Relaxed point defects in MgCdZn2Te4 (I-4)

Each is one defect in a periodic cell, named by the atoms that it adds and removes. Nearby atoms may have rearranged, and its site needn't be the most stable one. Unless it was free, the lattice is the bulk crystal's, which may come from another functional.

Sb in place of one Te atom (Cd6Mg6SbTe23Zn12, charge +1), relaxed in r2SCAN+rVV10:
48
Lattice="3.1537 -9.461 -6.2184 3.1537 9.461 -6.2184 9.461 -3.1537 6.2184" pbc="T T T"
Cd 6.158 -2.924 -9.438
Zn 9.105 -0.351 -8.984
Te 7.86 -4.547 -7.913
Te 4.629 -1.36 -7.69
Te 11.069 -1.411 -7.741
Te 7.845 1.468 -7.693
Te 4.693 4.823 -7.725
Zn 6.528 -6.282 -6.503
Mg 3.253 -3.304 -6.231
Mg 9.454 -3.069 -6.17
Mg 9.507 3.116 -6.179
Zn 6.308 6.239 -6.219
Zn 6.224 0.043 -6.138
Zn 12.515 0.09 -6.088
Te 5.024 -4.927 -4.774
Te 4.883 7.985 -4.795
Te 14.038 -1.52 -4.658
Te 7.761 4.689 -4.696
Te 11.234 -4.502 -4.619
Te 7.683 -1.567 -4.629
Te 4.795 1.645 -4.634
Te 10.994 1.541 -4.456
Cd 9.637 -6.305 -3.209
Zn 6.325 -3.312 -3.178
Cd 3.123 -0.067 -3.166
Cd 3.169 -6.265 -3.132
Zn 6.199 3.28 -3.111
Cd 9.438 6.251 -3.096
Zn 12.601 -2.973 -3.005
Zn 12.584 3.127 -3.047
Cd 9.171 -0.014 -2.825
Te 4.701 -1.895 -1.668
Te 7.913 -4.736 -1.602
Te 1.624 1.703 -1.579
Te 11.008 -8.073 -1.514
Te 11.067 4.616 -1.483
Te 10.968 -1.665 -1.422
Sb 7.563 2.022 -1.27
Mg 6.652 -0.579 -0.326
Mg 12.581 -12.491 -0.02
Zn 9.537 -3.363 0.007
Mg 12.547 0.054 0.076
Zn 9.415 3.277 0.087
Te 5.407 1.695 0.742
Te 10.958 -4.944 1.534
Te 8.145 -1.754 1.599
Te 10.82 1.623 1.577
Zn 9.461 -0.015 3.132

Sb in place of one Te atom (Cd6Mg6SbTe23Zn12, charge +3), loosely relaxed in r2SCAN+rVV10:
48
Lattice="3.1537 -9.461 -6.2184 3.1537 9.461 -6.2184 9.461 -3.1537 6.2184" pbc="T T T"
Cd 6.335 -3.137 -9.471
Cd 6.292 3.118 -9.344
Zn 9.347 -0.099 -9.167
Te 4.754 4.872 -7.773
Te 7.81 -5.135 -7.693
Te 4.834 -1.579 -7.672
Te 11.016 -1.481 -7.695
Te 7.84 1.429 -7.709
Mg 9.367 -3.21 -6.354
Zn 12.581 0.018 -6.19
Mg 3.287 3.164 -6.22
Mg 3.188 9.395 -6.184
Zn 6.074 -6.399 -6.051
Zn 6.367 -0.012 -6.145
Te 10.952 -5.276 -5.207
Te 7.964 4.915 -4.911
Te 7.775 -1.684 -4.678
Te 14.035 -1.656 -4.715
Te 11.201 1.672 -4.683
Te 4.932 7.847 -4.692
Te 4.797 -4.666 -4.625
Te 4.942 1.597 -4.642
Te 7.498 -7.952 -4.511
Zn 6.502 3.386 -3.583
Cd 9.873 -0.386 -3.487
Cd 9.379 -6.473 -3.082
Zn 6.32 -3.193 -3.071
Cd 3.133 0.077 -3.084
Zn 13.039 -2.866 -2.7
Te 11.133 4.648 -1.667
Te 7.956 -4.588 -1.594
Te 4.791 -1.628 -1.626
Te 11.042 -8.036 -1.496
Te 1.483 1.681 -1.509
Te 11.103 -1.737 -1.428
Sb 6.928 2.519 -1.155
Zn 3.203 -3.072 -0.154
Mg 6.374 -6.327 -0.128
Mg 12.551 -6.308 0.042
Zn 9.404 -3.18 0.052
Mg 6.04 0.035 0.159
Zn 10.134 3.347 0.241
Te 8.013 -1.429 1.444
Te 10.926 -4.676 1.542
Te 10.987 1.399 1.616
Zn 9.586 -6.305 3.087
Cd 6.348 -3.005 3.082
Zn 9.378 -0.044 3.188

Sb in place of one Te atom (Cd6Mg6SbTe23Zn12, charge +2, atomic moments summing to 0.5 μB), relaxed in r2SCAN+rVV10:
48
Lattice="3.1537 -9.461 -6.2184 3.1537 9.461 -6.2184 9.461 -3.1537 6.2184" pbc="T T T"
Cd 5.982 -2.868 -9.686
Zn 9.441 -0.062 -9.212
Te 7.89 1.454 -7.767
Te 4.739 4.854 -7.795
Te 4.705 -1.469 -7.686
Te 11.03 -1.469 -7.692
Zn 6.334 0.016 -6.268
Mg 3.198 -9.402 -6.208
Zn 6.365 -6.459 -6.16
Mg 3.139 -3.211 -6.179
Zn 12.628 -0.011 -6.183
Mg 9.534 -3.172 -6.135
Te 4.772 1.517 -4.779
Te 7.871 4.792 -4.772
Te 4.957 -4.739 -4.747
Te 7.693 -1.626 -4.709
Te 14.071 -1.595 -4.65
Te 11.187 1.651 -4.669
Te 4.916 7.898 -4.687
Te 7.743 -7.994 -4.554
Te 11.206 -4.639 -4.516
Zn 6.293 3.175 -3.616
Cd 9.728 -0.305 -3.417
Cd 3.205 -6.282 -3.177
Cd 9.483 -6.336 -3.075
Zn 6.309 -3.212 -3.096
Cd 3.096 -0.025 -3.092
Zn 12.624 3.189 -3.062
Zn 12.671 -3.084 -3.003
Te 4.721 -1.753 -1.598
Te 1.582 1.745 -1.562
Te 11.056 -8.05 -1.505
Te 7.895 -4.596 -1.549
Te 11.088 4.652 -1.516
Te 11.046 -1.7 -1.443
Te 5.184 4.183 -1.37
Sb 7.341 2.2 -1.264
Mg 6.341 -6.326 -0.068
Zn 3.13 -3.161 -0.062
Zn 9.426 -3.186 0.036
Mg 6.171 -0.095 0.025
Mg 12.605 0.09 -0.028
Zn 9.365 3.347 -0.042
Te 10.767 1.563 1.43
Te 10.892 -4.77 1.536
Te 8.024 -1.524 1.508
Cd 6.355 -3.089 3.145
Zn 9.436 0.013 3.121

Sb in place of one Te atom (Cd12Mg12SbTe47Zn24, charge -1), relaxed in r2SCAN+rVV10:
96
Lattice="-9.461 -9.461 -6.2184 9.461 -9.461 -6.2184 6.3073 -6.3073 12.4369" pbc="T T T"
Cd -0.003 -15.766 -9.322
Te -1.603 -14.042 -7.761
Te 1.596 -17.473 -7.745
Te 4.701 -14.061 -7.748
Zn 0.004 -18.917 -6.191
Mg 3.152 -15.771 -6.177
Zn 0.008 -12.619 -6.22
Zn 6.293 -12.619 -6.205
Mg 3.161 -9.459 -6.217
Te -1.444 -17.296 -4.696
Te 4.867 -17.349 -4.68
Te 1.427 -14.204 -4.682
Te 7.743 -14.219 -4.673
Te -7.753 -11.015 -4.682
Te -1.45 -11.02 -4.693
Te 4.855 -11.021 -4.671
Te -4.869 -7.908 -4.683
Te 1.439 -7.908 -4.681
Te 7.748 -7.908 -4.677
Zn 6.276 -15.777 -3.104
Cd 3.156 -12.657 -3.105
Cd -3.151 -12.62 -3.102
Cd 9.451 -12.613 -3.109
Zn -6.317 -9.457 -3.1
Zn 0.001 -9.476 -3.112
Zn 6.307 -9.469 -3.105
Cd -3.161 -6.308 -3.104
Cd 3.153 -6.312 -3.108
Cd 3.071 -18.834 -3.024
Zn 0.074 -15.83 -3.049
Te 4.748 -20.639 -1.56
Te -1.566 -14.323 -1.561
Sb 1.519 -17.224 -1.491
Te 7.856 -17.214 -1.535
Te 4.763 -14.321 -1.518
Te -4.751 -10.896 -1.54
Te 1.555 -10.915 -1.538
Te 7.876 -10.891 -1.533
Te -1.55 -8.027 -1.547
Te 4.741 -8.031 -1.536
Te 1.547 -4.598 -1.532
Zn 3.092 -15.827 -0.064
Mg 6.305 -25.224 -0.003
Zn 3.162 -22.059 -0.001
Mg 0.007 -18.914 -0.007
Mg 6.273 -18.925 -0.003
Zn -3.13 -15.76 0.001
Zn 9.448 -15.768 0.001
Mg 0.003 -12.649 -0.001
Mg 6.313 -12.61 -0.007
Mg 12.612 -12.614 -0.001
Zn -3.152 -9.458 0.004
Zn 3.151 -9.476 0.002
Mg -0.009 -6.31 0.006
Mg 6.31 -6.311 -0.012
Zn 3.152 -3.151 -0.005
Te 8.01 -20.473 1.533
Te 10.899 -17.365 1.542
Te 4.609 -17.343 1.541
Te -4.596 -14.173 1.534
Te 1.733 -14.164 1.54
Te 8.02 -14.163 1.543
Te -1.708 -11.071 1.529
Te 4.605 -11.056 1.548
Te 10.929 -11.059 1.526
Te 1.709 -7.87 1.536
Te 4.595 -4.753 1.529
Te 1.702 -20.496 1.552
Zn 3.163 -18.912 3.08
Zn 9.453 -18.926 3.116
Cd 0.012 -15.76 3.074
Cd 6.306 -15.77 3.102
Cd 12.611 -15.756 3.112
Zn -3.155 -12.618 3.116
Zn 3.147 -12.613 3.108
Zn 9.472 -12.589 3.097
Cd -0.012 -9.466 3.109
Cd 6.339 -9.443 3.093
Zn 3.156 -6.314 3.109
Te 1.595 -17.488 4.669
Te 7.909 -17.472 4.684
Te -1.586 -14.064 4.679
Te 4.703 -14.056 4.682
Te 11.015 -14.042 4.686
Te 1.598 -11.166 4.691
Te 7.892 -11.187 4.684
Te 4.72 -7.744 4.684
Te 1.593 -4.875 4.675
Mg 3.148 -15.772 6.209
Zn -0.006 -12.611 6.219
Zn 6.303 -12.618 6.213
Mg 3.158 -9.454 6.221
Te 4.861 -11.023 7.76
Te 7.731 -7.918 7.776
Zn 6.291 -9.461 9.34
Te 4.732 -8.023 10.915

Sb in place of one Te atom (Cd12Mg12SbTe47Zn24, atomic moments summing to 0.5 μB), relaxed in r2SCAN+rVV10:
96
Lattice="-9.461 -9.461 -6.2184 9.461 -9.461 -6.2184 6.3073 -6.3073 12.4369" pbc="T T T"
Cd -0.005 -15.767 -9.308
Te -1.597 -14.037 -7.751
Te 1.591 -17.48 -7.737
Te 4.71 -14.061 -7.739
Mg 3.148 -15.769 -6.195
Zn -6.298 -12.612 -6.212
Zn 0 -12.59 -6.217
Zn 6.33 -12.614 -6.225
Mg -9.453 -9.462 -6.219
Mg -3.174 -9.46 -6.209
Mg 3.151 -9.453 -6.203
Te -1.452 -17.296 -4.707
Te 1.436 -14.185 -4.692
Te 7.725 -14.234 -4.672
Te -7.755 -11.026 -4.678
Te -1.458 -11.01 -4.675
Te 4.874 -11.023 -4.692
Te -4.879 -7.904 -4.667
Te 1.425 -7.911 -4.663
Te 7.76 -7.931 -4.661
Te 4.788 -17.355 -4.601
Zn 0.032 -15.778 -3.108
Zn 6.269 -15.775 -3.081
Cd -3.174 -12.605 -3.102
Cd 3.155 -12.61 -3.108
Cd 9.452 -12.632 -3.113
Zn -6.329 -9.468 -3.095
Zn -0.026 -9.47 -3.084
Zn 6.297 -9.477 -3.099
Cd -3.155 -6.303 -3.109
Cd 3.136 -6.319 -3.087
Cd 3.064 -19.028 -3.02
Sb 1.591 -17.134 -1.571
Te -1.558 -14.31 -1.553
Te 4.78 -20.664 -1.509
Te 7.855 -17.206 -1.528
Te 4.747 -14.304 -1.509
Te -4.769 -10.9 -1.521
Te 1.551 -10.903 -1.527
Te 7.862 -10.914 -1.536
Te -1.589 -8.02 -1.508
Te 4.742 -8.032 -1.53
Te 1.552 -4.588 -1.527
Mg 6.301 -18.903 0.018
Zn -3.111 -15.774 -0.007
Zn 3.099 -15.765 0.003
Zn 9.462 -15.773 0.008
Mg -0.011 -12.616 0.005
Mg 6.304 -12.598 0.021
Zn 3.147 -9.468 0.015
Zn 9.436 -9.46 0.004
Zn -3.205 -9.447 0.032
Mg -0.012 -6.308 0.007
Mg 6.293 -6.293 -0.019
Te 8.008 -20.477 1.546
Te 4.595 -17.34 1.546
Te -4.571 -14.191 1.54
Te 8.008 -14.185 1.534
Te 10.877 -11.101 1.515
Te -1.723 -11.044 1.537
Te 1.705 -7.864 1.541
Te 4.588 -4.755 1.542
Te 1.743 -20.512 1.563
Te 10.895 -17.365 1.557
Te 1.723 -14.13 1.563
Te 4.598 -11.044 1.559
Zn 3.17 -18.902 3.102
Zn 9.45 -18.935 3.127
Cd 0.011 -15.761 3.098
Cd 6.3 -15.763 3.122
Cd 12.618 -15.764 3.116
Zn -3.137 -12.62 3.102
Zn 3.162 -12.587 3.149
Zn 9.448 -12.646 3.113
Cd -0.009 -9.458 3.119
Cd 6.323 -9.426 3.102
Zn 3.151 -6.321 3.118
Te 1.595 -17.482 4.679
Te 7.909 -17.467 4.69
Te -1.584 -14.06 4.684
Te 4.702 -14.058 4.702
Te 11.024 -14.057 4.696
Te 1.594 -11.15 4.709
Te 7.888 -11.192 4.662
Te 4.72 -7.743 4.696
Te 1.594 -4.878 4.683
Zn 0.001 -12.607 6.23
Zn 6.298 -12.621 6.23
Zn 12.64 -12.639 6.237
Mg 9.545 -9.567 6.156
Mg 3.157 -9.44 6.238
Mg 3.162 -3.183 6.22
Te 7.836 -7.933 7.688
Te 4.873 -11.01 7.756
Zn 6.348 -9.453 9.294
Te 4.78 -8.021 10.879
